Relaxed structures from a DFT study of these cases:
- rutile TiO2 with 2 Ga for Ti and 2 Cl for O in 8 formula units; lowest arrangement found, stress-free
- anatase TiO2 with 2 Ga for Ti and 2 Cl for O in 8 formula units; lowest arrangement found, stress-free
- α-PbO2-type TiO2 with 2 Ga for Ti and 2 Cl for O in 8 formula units; lowest arrangement found, stress-free

They can include metastable forms, forms that only their symmetry keeps from distorting, and reference structures, such as a clean host or a free molecule. Many lattices were held, and may come from another functional. Learned potentials proposed many of the starting structures, and made any amorphous part.

A crystal, started in the rutile structure (GaTi3O7Cl), loosely relaxed in PBEsol with the lattice free:
{"group": "Cm", "cell": {"a": 14.036, "b": 6.335, "c": 7.489, "beta": 122.2}, "sites": [["Cl", "2a", 0.1293, 0, 0.914], ["Cl", "2a", 0.3733, 0, 0.1607], ["Ga", "2a", 0.2521, 0, 0.2944], ["Ga", "2a", 0.3795, 0, 0.8236], ["O", "2a", 0.1158, 0, 0.3046], ["O", "2a", 0.1198, 0.5, 0.4317], ["O", "2a", 0.1322, 0.5, 0.7933], ["O", "2a", 0.367, 0.5, 0.0242], ["O", "2a", 0.3807, 0.5, 0.6922], ["O", "2a", 0.3863, 0, 0.5742], ["O", "4b", 0.0058, 0.3048, 0.0042], ["O", "4b", 0.2477, 0.1947, 0.707], ["O", "4b", 0.2514, 0.3082, 0.2855], ["O", "4b", 0.4981, 0.3081, 0.4941], ["Ti", "2a", 0.0084, 0.5, 0.5368], ["Ti", "2a", 0.123, 0, 0.5596], ["Ti", "2a", 0.124, 0.5, 0.1953], ["Ti", "2a", 0.2489, 0.5, 0.7463], ["Ti", "2a", 0.3765, 0.5, 0.4465], ["Ti", "2a", 0.489, 0.5, 0.0081]]}

A crystal, started in the rutile structure (GaTi3O7Cl), loosely relaxed in PBEsol with the lattice free:
{"group": "Ima2", "cell": {"a": 6.411, "b": 7.447, "c": 11.792}, "sites": [["Cl", "4b", 0.25, 0.0357, 0.3839], ["Ga", "4b", 0.25, 0.2231, 0.0087], ["O", "4b", 0.25, 0.0559, 0.1382], ["O", "4b", 0.25, 0.0612, 0.8738], ["O", "4b", 0.25, 0.0875, 0.6237], ["O", "8c", 0.0587, 0.7388, 0.2526], ["O", "8c", 0.059, 0.7129, 0.5048], ["Ti", "4b", 0.25, 0.218, 0.743], ["Ti", "4b", 0.25, 0.6865, 0.6316], ["Ti", "4b", 0.25, 0.6889, 0.3786]]}

A crystal, started in the rutile structure (GaTi3O7Cl), loosely relaxed in PBEsol with the lattice free:
{"group": "Cm", "cell": {"a": 14.02, "b": 6.338, "c": 7.5, "beta": 122.2}, "sites": [["Cl", "2a", 0.0002, 0, 0.2894], ["Cl", "2a", 0.2453, 0, 0.5333], ["Ga", "2a", 0.1234, 0, 0.6664], ["Ga", "2a", 0.4963, 0, 0.5647], ["O", "2a", 0.0049, 0.5, 0.1685], ["O", "2a", 0.2392, 0.5, 0.4028], ["O", "2a", 0.252, 0.5, 0.0701], ["O", "2a", 0.2585, 0, 0.9523], ["O", "2a", 0.4871, 0.5, 0.6826], ["O", "2a", 0.4936, 0, 0.8183], ["O", "4b", 0.1227, 0.1911, 0.0878], ["O", "4b", 0.125, 0.3059, 0.6638], ["O", "4b", 0.3701, 0.3084, 0.8715], ["O", "4b", 0.3734, 0.1941, 0.3744], ["Ti", "2a", 0.1205, 0.5, 0.1204], ["Ti", "2a", 0.2464, 0.5, 0.8221], ["Ti", "2a", 0.2529, 0, 0.1911], ["Ti", "2a", 0.3601, 0.5, 0.3861], ["Ti", "2a", 0.3876, 0, 0.9028], ["Ti", "2a", 0.4934, 0.5, 0.9354]]}

A crystal, started in the rutile structure (GaTi3O7Cl), relaxed in PBEsol with the lattice free:
{"group": "Cm", "cell": {"a": 13.948, "b": 6.363, "c": 7.438, "beta": 121.78}, "sites": [["Cl", "2a", 0.2445, 0, 0.9616], ["Cl", "2a", 0.4998, 0.5, 0.7201], ["Ga", "2a", 0.1211, 0, 0.5875], ["Ga", "2a", 0.3785, 0, 0.8701], ["O", "2a", 0.0052, 0.5, 0.8447], ["O", "2a", 0.2394, 0.5, 0.0834], ["O", "2a", 0.2535, 0.5, 0.4508], ["O", "2a", 0.2546, 0, 0.5692], ["O", "2a", 0.4865, 0.5, 0.305], ["O", "2a", 0.4958, 0, 0.1996], ["O", "4b", 0.1214, 0.1922, 0.1652], ["O", "4b", 0.1231, 0.3077, 0.5991], ["O", "4b", 0.3706, 0.309, 0.8821], ["O", "4b", 0.3726, 0.1932, 0.382], ["Ti", "2a", 0.114, 0.5, 0.1118], ["Ti", "2a", 0.2491, 0.5, 0.6886], ["Ti", "2a", 0.2494, 0, 0.3191], ["Ti", "2a", 0.3568, 0.5, 0.3457], ["Ti", "2a", 0.491, 0.5, 0.0592], ["Ti", "2a", 0.4977, 0, 0.4405]]}

A crystal, started in the rutile structure (GaTi3O7Cl), relaxed in r2SCAN+rVV10 with the lattice free:
{"group": "Cm", "cell": {"a": 13.97, "b": 6.35, "c": 7.373, "beta": 121.52}, "sites": [["Cl", "2a", 0.0001, 0, 0.7209], ["Cl", "2a", 0.2448, 0, 0.9628], ["Ga", "2a", 0.1214, 0, 0.5877], ["Ga", "2a", 0.3792, 0, 0.8702], ["O", "2a", 0.0048, 0.5, 0.8408], ["O", "2a", 0.2394, 0.5, 0.0793], ["O", "2a", 0.2532, 0.5, 0.4507], ["O", "2a", 0.2547, 0, 0.5705], ["O", "2a", 0.4869, 0.5, 0.3061], ["O", "2a", 0.4952, 0, 0.1985], ["O", "4b", 0.1214, 0.1929, 0.1658], ["O", "4b", 0.123, 0.3068, 0.5997], ["O", "4b", 0.3707, 0.3081, 0.8829], ["O", "4b", 0.3726, 0.1936, 0.383], ["Ti", "2a", 0.1139, 0.5, 0.1091], ["Ti", "2a", 0.2488, 0.5, 0.6911], ["Ti", "2a", 0.2493, 0, 0.3184], ["Ti", "2a", 0.3563, 0.5, 0.3438], ["Ti", "2a", 0.491, 0.5, 0.058], ["Ti", "2a", 0.4979, 0, 0.4429]]}

A crystal, started in the rutile structure (GaTi3O7Cl), relaxed in LDA with the lattice free:
{"group": "Cm", "cell": {"a": 13.818, "b": 6.306, "c": 7.269, "beta": 121.38}, "sites": [["Cl", "2a", 0.2447, 0, 0.9648], ["Cl", "2a", 0.4993, 0.5, 0.7216], ["Ga", "2a", 0.1216, 0, 0.5891], ["Ga", "2a", 0.38, 0, 0.8707], ["O", "2a", 0.0049, 0.5, 0.8359], ["O", "2a", 0.2392, 0.5, 0.0755], ["O", "2a", 0.2526, 0.5, 0.4496], ["O", "2a", 0.2547, 0, 0.5707], ["O", "2a", 0.4871, 0.5, 0.3074], ["O", "2a", 0.4961, 0, 0.1992], ["O", "4b", 0.1213, 0.1932, 0.1641], ["O", "4b", 0.1231, 0.3069, 0.602], ["O", "4b", 0.3706, 0.3079, 0.8831], ["O", "4b", 0.3727, 0.1939, 0.3828], ["Ti", "2a", 0.1141, 0.5, 0.1081], ["Ti", "2a", 0.2485, 0.5, 0.6935], ["Ti", "2a", 0.2491, 0, 0.3161], ["Ti", "2a", 0.3559, 0.5, 0.3439], ["Ti", "2a", 0.4913, 0.5, 0.0574], ["Ti", "2a", 0.4979, 0, 0.446]]}

A crystal, started in the columbite structure (2 Cl, 2 Ga, 14 O and 6 Ti atoms), loosely relaxed in PBEsol with the lattice free:
24
Lattice="-0.1534 0.0904 4.9937 4.4954 5.4884 -0.0406 -5.0942 5.9832 0.2433" pbc="T T T"
O -1.323 1.986 0.304
O 3.465 4.806 0.353
O -1.464 4.844 0.531
O -1.818 8.002 0.521
Ga -0.036 7.626 0.695
Ti -0.172 0.907 1.179
Ga 2.378 3.479 1.245
Ti -2.775 4.306 1.771
O 1.128 2.087 2.084
Cl 0.904 5.083 2.111
O 0.987 8.051 2.188
O -4.17 5.279 2.428
O 3.373 6.234 2.838
Cl -1.669 6.414 2.913
O -1.58 3.612 3.158
O -1.863 9.358 3.205
Ti 2.146 7.317 3.606
Ti -3.252 8.04 4.056
Ti -0.684 10.511 4.057
Ti -0.428 4.746 4.25
O 0.609 6.494 4.538
O 0.946 3.491 4.637
O -4.231 6.674 4.867
O 0.499 9.389 4.994

A crystal, started in the columbite structure (2 Cl, 2 Ga, 14 O and 6 Ti atoms), loosely relaxed in PBEsol with the lattice free:
24
Lattice="0.1399 -0.0986 4.9924 4.5192 5.523 0.0192 -5.0639 5.9736 -0.2394" pbc="T T T"
O -1.767 7.937 0.091
O -1.139 5.189 0.257
Cl -1.249 2.205 0.38
O 3.498 4.762 0.415
Ti -0.425 6.93 0.765
Ti 0.331 0.649 1.214
Ti 2.216 3.585 1.269
Ga -2.125 4.766 1.785
O -3.936 5.166 1.938
O 0.926 7.509 1.965
O 1.32 1.929 2.065
O 1.06 4.625 2.165
O -1.407 6.388 2.459
O -1.659 9.221 2.605
O -1.354 3.523 2.926
O 3.485 6.042 2.852
Ti 2.093 7.312 3.245
Ga -2.569 7.607 3.404
Ti -0.718 10.58 3.437
Ti 0.165 4.427 3.822
O 0.939 6.185 4.334
O -3.846 6.403 4.316
O 1.363 3.329 4.609
Cl 0.884 9 4.562

A crystal, started in the columbite structure (2 Cl, 2 Ga, 14 O and 6 Ti atoms), loosely relaxed in PBEsol with the lattice free:
24
Lattice="0.1288 -0.1355 5.0275 4.4835 5.4214 -0.0335 -5.0776 5.9103 -0.2724" pbc="T T T"
O -1.54 2.24 0.186
Cl -1.583 8.039 0.227
O -1.391 5.032 0.31
O 3.559 4.974 0.311
Ti -0.196 1.259 0.908
Ga -0.174 6.351 1.13
Ti -2.523 3.828 1.197
Ti 2.528 4.412 1.768
O 0.97 7.64 1.97
O 1.13 1.827 2.12
O -3.802 4.87 2.056
O 0.816 4.919 2.091
O 3.199 6.045 2.498
O -1.441 3.452 2.714
O -1.41 6.312 2.706
O -1.748 9.256 2.782
Ti -2.76 7.46 3.144
Ti 1.976 7.317 3.5
Ga -0.451 4.844 3.603
Ti -0.128 10.054 3.645
O -3.912 6.379 4.253
O 0.845 6.18 4.426
O 1.057 8.944 4.437
Cl 1.092 3.271 4.762

A crystal, started in the columbite structure (GaTi3O7Cl), loosely relaxed in PBEsol with the lattice free:
{"group": "P2_1", "cell": {"a": 6.985, "b": 4.984, "c": 7.971, "beta": 101.28}, "sites": [["Cl", "2a", 0.4228, 0.579, 0.5675], ["Ga", "2a", 0.4034, 0.7333, 0.2722], ["O", "2a", 0.0347, 0.4407, 0.4388], ["O", "2a", 0.0548, 0.0443, 0.9307], ["O", "2a", 0.1614, 0.9038, 0.2857], ["O", "2a", 0.1703, 0.5843, 0.8095], ["O", "2a", 0.3236, 0.3947, 0.1767], ["O", "2a", 0.3272, 0.0866, 0.7218], ["O", "2a", 0.4428, 0.935, 0.0718], ["Ti", "2a", 0.0727, 0.2738, 0.6449], ["Ti", "2a", 0.0815, 0.2084, 0.1329], ["Ti", "2a", 0.4011, 0.7836, 0.8577]]}

A crystal, started in the columbite structure (GaTi3O7Cl), loosely relaxed in PBEsol with the lattice free:
{"group": "P-1", "cell": {"a": 4.979, "b": 7.171, "c": 7.851, "alpha": 81.21, "beta": 85.47, "gamma": 87.39}, "sites": [["Cl", "2i", 0.4183, 0.553, 0.8271], ["Ga", "2i", 0.2363, 0.0848, 0.5711], ["O", "2i", 0.0122, 0.0945, 0.7973], ["O", "2i", 0.073, 0.8288, 0.5623], ["O", "2i", 0.0737, 0.5553, 0.3411], ["O", "2i", 0.0838, 0.2898, 0.057], ["O", "2i", 0.4179, 0.8487, 0.0435], ["O", "2i", 0.4221, 0.3274, 0.5492], ["O", "2i", 0.4435, 0.0478, 0.3377], ["Ti", "2i", 0.1421, 0.6846, 0.114], ["Ti", "2i", 0.2429, 0.5988, 0.5422], ["Ti", "2i", 0.2867, 0.0751, 0.1373]]}

A crystal, started in the columbite structure (2 Cl, 2 Ga, 14 O and 6 Ti atoms), relaxed in PBEsol with the lattice free:
24
Lattice="-0.1626 0.1001 4.9913 4.4921 5.4876 -0.036 -5.1034 5.9888 0.2671" pbc="T T T"
O -1.353 1.949 0.271
O 3.423 4.755 0.36
O -1.487 4.806 0.533
O -1.855 8.013 0.546
Ga -0.056 7.601 0.672
Ti -0.145 0.948 1.173
Ti 2.393 3.451 1.195
Ti -2.784 4.302 1.759
O 1.056 2.117 2.015
Cl 0.865 5.099 2.113
O 0.95 8.055 2.167
O -4.207 5.288 2.436
O 3.352 6.224 2.832
Cl -1.718 6.41 2.914
O -1.609 3.599 3.136
O -1.93 9.39 3.14
Ti 2.115 7.292 3.583
Ga -3.246 8.002 4.006
Ti -0.647 10.587 4.059
Ti -0.435 4.699 4.24
O 0.569 6.479 4.521
O 0.902 3.496 4.65
O -4.269 6.631 4.897
O 0.446 9.385 4.975

A crystal, started in the columbite structure (2 Cl, 2 Ga, 14 O and 6 Ti atoms), loosely relaxed in r2SCAN+rVV10 with the lattice free:
24
Lattice="-0.1532 0.0959 4.9931 4.4955 5.4937 -0.0323 -5.0809 5.9741 0.2536" pbc="T T T"
O -1.351 1.968 0.289
O 3.422 4.763 0.36
O -1.478 4.814 0.519
O -1.831 8.006 0.53
Ga -0.041 7.59 0.671
Ti -0.137 0.954 1.175
Ti 2.398 3.452 1.199
Ti -2.767 4.276 1.738
O 1.06 2.117 2.023
Cl 0.875 5.091 2.103
O 0.96 8.046 2.164
O -4.181 5.268 2.418
O 3.359 6.23 2.844
Cl -1.697 6.418 2.917
O -1.587 3.592 3.123
O -1.898 9.373 3.129
Ti 2.134 7.309 3.599
Ga -3.214 7.977 3.997
Ti -0.621 10.568 4.049
Ti -0.412 4.692 4.235
O 0.598 6.471 4.529
O 0.917 3.484 4.645
O -4.235 6.611 4.887
O 0.477 9.355 4.952

A crystal, started in the columbite structure (2 Cl, 2 Ga, 14 O and 6 Ti atoms), loosely relaxed in LDA with the lattice free:
24
Lattice="-0.1639 0.0999 4.9469 4.4595 5.425 -0.0369 -5.0582 5.9138 0.2689" pbc="T T T"
O -1.354 1.944 0.278
O 3.396 4.706 0.354
O -1.471 4.766 0.524
O -1.829 7.909 0.546
Ga -0.048 7.501 0.677
Ti -0.146 0.939 1.165
Ti 2.371 3.408 1.181
Ti -2.76 4.255 1.733
O 1.05 2.098 2.001
Cl 0.866 5.05 2.095
O 0.934 7.961 2.162
O -4.176 5.233 2.411
O 3.335 6.144 2.813
Cl -1.703 6.329 2.881
O -1.591 3.551 3.098
O -1.907 9.271 3.122
Ti 2.09 7.204 3.554
Ga -3.207 7.896 3.977
Ti -0.642 10.462 4.02
Ti -0.431 4.639 4.194
O 0.562 6.396 4.483
O 0.901 3.448 4.607
O -4.227 6.552 4.862
O 0.455 9.267 4.936
